Relaxed point defects in BaSn2O3 (C2/c)

Each is one defect in a periodic cell, named by the atoms that it adds and removes. Nearby atoms may have rearranged, and its site needn't be the most stable one. Unless it was free, the lattice is the bulk crystal's, which may come from another functional.

N in place of one O atom (Ba16NO47Sn32, charge -1), relaxed in r2SCAN:
96
Lattice="-0.1695 -10.8223 8.1493 0.1695 -10.8223 -8.1493 11.2122 0 8.2326" pbc="T T T"
Ba 0.13 -10.685 -6.115
Sn 2.91 -8.925 -4.099
Sn 2.95 -12.732 -4.023
Sn 0.101 -7.357 -4.036
O 0.868 -9.323 -3.894
O 2.89 -12.164 -2.05
Ba 5.727 -10.976 -1.996
Ba 2.855 -5.55 -2.035
O 2.102 -14.661 -0.215
Sn 2.827 -12.72 -0.06
O 4.924 -9.279 -0.133
O 2.083 -3.876 -0.144
Sn 8.509 -12.722 0.016
Sn 5.658 -7.308 -0.019
Sn 0.011 -14.311 0.115
Sn 5.722 -14.333 0.099
Sn 2.872 -8.916 0.073
Sn 8.557 -8.932 0.117
Sn 0.026 -3.521 0.056
O 3.598 -17.781 0.189
O 6.456 -12.362 0.22
O 0.809 -12.312 0.183
O 3.602 -6.947 0.183
O 0.761 -1.554 0.176
Ba 2.698 -16.064 2.042
N -0.035 -14.981 2.047
Ba -0.04 -10.678 2.035
O -0.036 -4.053 2.044
O 2.815 -20.288 2.066
Ba 8.497 -16.084 2.1
O 5.666 -14.849 2.084
Ba 5.639 -10.679 2.077
O 8.495 -9.466 2.105
O 2.817 -9.432 2.062
Ba 2.808 -5.263 2.056
O 5.644 -4.027 2.09
O 1.98 -17.796 3.927
O 4.833 -12.36 3.946
O 1.99 -6.948 3.913
O 4.83 -1.535 3.933
O 7.688 -17.763 3.971
O 10.528 -12.369 3.978
Sn 2.735 -8.912 4.048
O 7.693 -6.954 3.967
Sn 5.559 -14.327 4.064
Sn 11.273 -14.333 4.112
Sn 8.426 -8.921 4.089
Sn -0.058 -7.328 4.128
Sn 5.576 -3.501 4.071
Sn 5.634 -18.139 4.164
Sn 2.764 -12.726 4.159
Sn 8.475 -12.738 4.169
Sn 5.643 -7.315 4.158
O 6.379 -20.107 4.294
O 3.511 -14.693 4.26
O 9.219 -14.703 4.304
O 0.688 -9.288 4.256
O 6.369 -9.287 4.287
O 3.519 -3.874 4.263
O 9.198 -3.841 4.376
O 5.556 -17.604 6.145
O 2.735 -12.187 6.149
O 8.38 -12.189 6.145
Ba -0.127 -11.007 6.101
O 5.556 -6.787 6.146
Ba 2.703 -5.554 6.137
O 11.249 -17.619 6.19
Ba 8.431 -16.372 6.192
Ba 5.558 -10.978 6.153
Ba 11.246 -11.006 6.204
O 11.24 -6.797 6.177
Ba 8.411 -5.553 6.17
O 8.388 -1.34 6.189
O 10.433 -20.139 8.05
O 7.616 -14.69 8.047
O 4.764 -9.281 8.023
O 10.443 -9.283 8.049
O 7.611 -3.867 8.044
Sn 2.648 -12.731 8.126
Sn 8.358 -12.723 8.136
Sn 5.48 -7.307 8.136
Sn 11.189 -18.17 8.174
Sn 2.705 -8.928 8.229
Sn 11.18 -7.319 8.16
Sn 5.568 -14.335 8.256
Sn 8.395 -8.918 8.267
O 9.139 -17.799 8.375
O 6.288 -12.366 8.356
O 9.131 -6.952 8.387
Ba 5.496 -10.68 10.229
Ba 8.436 -16.062 10.265
O 8.322 -9.431 10.257
O 10.309 -12.305 12.119
Sn 11.118 -14.302 12.206
Sn 8.259 -8.906 12.244
Sn 8.294 -12.727 12.352

N in place of one O atom (Ba16NO47Sn32, charge +1), relaxed in r2SCAN:
96
Lattice="-0.1695 -10.8223 8.1493 0.1695 -10.8223 -8.1493 11.2122 0 8.2326" pbc="T T T"
Ba 0.128 -10.666 -6.111
Sn 2.907 -8.917 -4.101
Sn 2.961 -12.741 -3.999
Sn 0.106 -7.349 -4.031
O 0.866 -9.31 -3.894
O 2.912 -12.152 -2.03
Ba 5.728 -10.961 -1.995
Ba 2.885 -5.584 -2.009
O 2.083 -14.651 -0.214
Sn 2.839 -12.716 -0.061
O 4.925 -9.285 -0.122
O 2.087 -3.872 -0.145
Sn 8.495 -12.729 -0.006
Sn 5.664 -7.321 -0.016
Sn 5.723 -14.324 0.106
Sn 2.877 -8.914 0.086
Sn 8.56 -8.926 0.125
Sn 0.049 -3.491 0.064
O 3.601 -17.788 0.181
Sn 0.066 -14.264 0.173
O 6.458 -12.36 0.225
O 0.811 -12.309 0.184
O 3.614 -6.953 0.199
O 0.778 -1.54 0.187
Ba 2.76 -16.104 2.043
Ba -0.042 -10.625 2.038
O -0.04 -4.041 2.045
O 2.816 -20.284 2.067
Ba 8.485 -16.093 2.098
O 5.656 -14.865 2.085
Ba 5.642 -10.674 2.086
O 8.492 -9.457 2.111
O 2.801 -9.446 2.071
Ba 2.813 -5.271 2.062
O 5.655 -4.044 2.093
O 1.982 -17.784 3.925
O 4.8 -12.37 3.936
O 1.987 -6.944 3.926
O 4.825 -1.533 3.929
O 7.677 -17.77 3.963
O 10.509 -12.355 3.974
O 7.687 -6.958 3.98
Sn 5.56 -14.326 4.064
Sn 11.246 -14.304 4.106
Sn 2.73 -8.904 4.053
Sn 8.419 -8.923 4.094
Sn -0.061 -7.317 4.137
Sn 5.574 -3.492 4.069
Sn 5.628 -18.149 4.163
Sn 2.769 -12.765 4.185
Sn 8.463 -12.738 4.163
Sn 5.639 -7.329 4.165
O 6.373 -20.11 4.286
O 3.512 -14.716 4.27
O 9.21 -14.696 4.303
O 0.681 -9.278 4.263
O 6.367 -9.293 4.295
O 3.529 -3.874 4.274
O 9.206 -3.829 4.369
O 5.555 -17.613 6.147
O 8.372 -12.186 6.139
Ba -0.122 -10.975 6.116
O 5.553 -6.784 6.146
Ba 2.719 -5.569 6.131
O 11.249 -17.602 6.203
Ba 8.406 -16.401 6.169
O 2.733 -12.186 6.151
Ba 5.558 -10.981 6.153
Ba 11.239 -10.972 6.193
O 11.251 -6.779 6.181
Ba 8.402 -5.563 6.177
O 8.37 -1.33 6.171
O 7.614 -14.708 8.038
O 4.761 -9.292 8.016
O 10.45 -9.272 8.05
O 7.6 -3.867 8.037
O 10.434 -20.128 8.053
Sn 8.346 -12.753 8.109
Sn 2.656 -12.734 8.131
Sn 5.481 -7.324 8.128
Sn 11.183 -18.164 8.186
Sn 2.707 -8.933 8.229
Sn 11.183 -7.308 8.166
Sn 5.565 -14.335 8.26
Sn 8.4 -8.911 8.272
O 9.134 -17.789 8.378
O 6.312 -12.374 8.367
O 9.131 -6.948 8.379
Ba 5.487 -10.674 10.223
Ba 8.363 -16.105 10.261
N 11.165 -15.059 10.27
O 8.337 -9.441 10.257
Sn 11.053 -14.263 12.135
O 10.313 -12.306 12.12
Sn 8.25 -8.906 12.239
Sn 8.283 -12.713 12.352
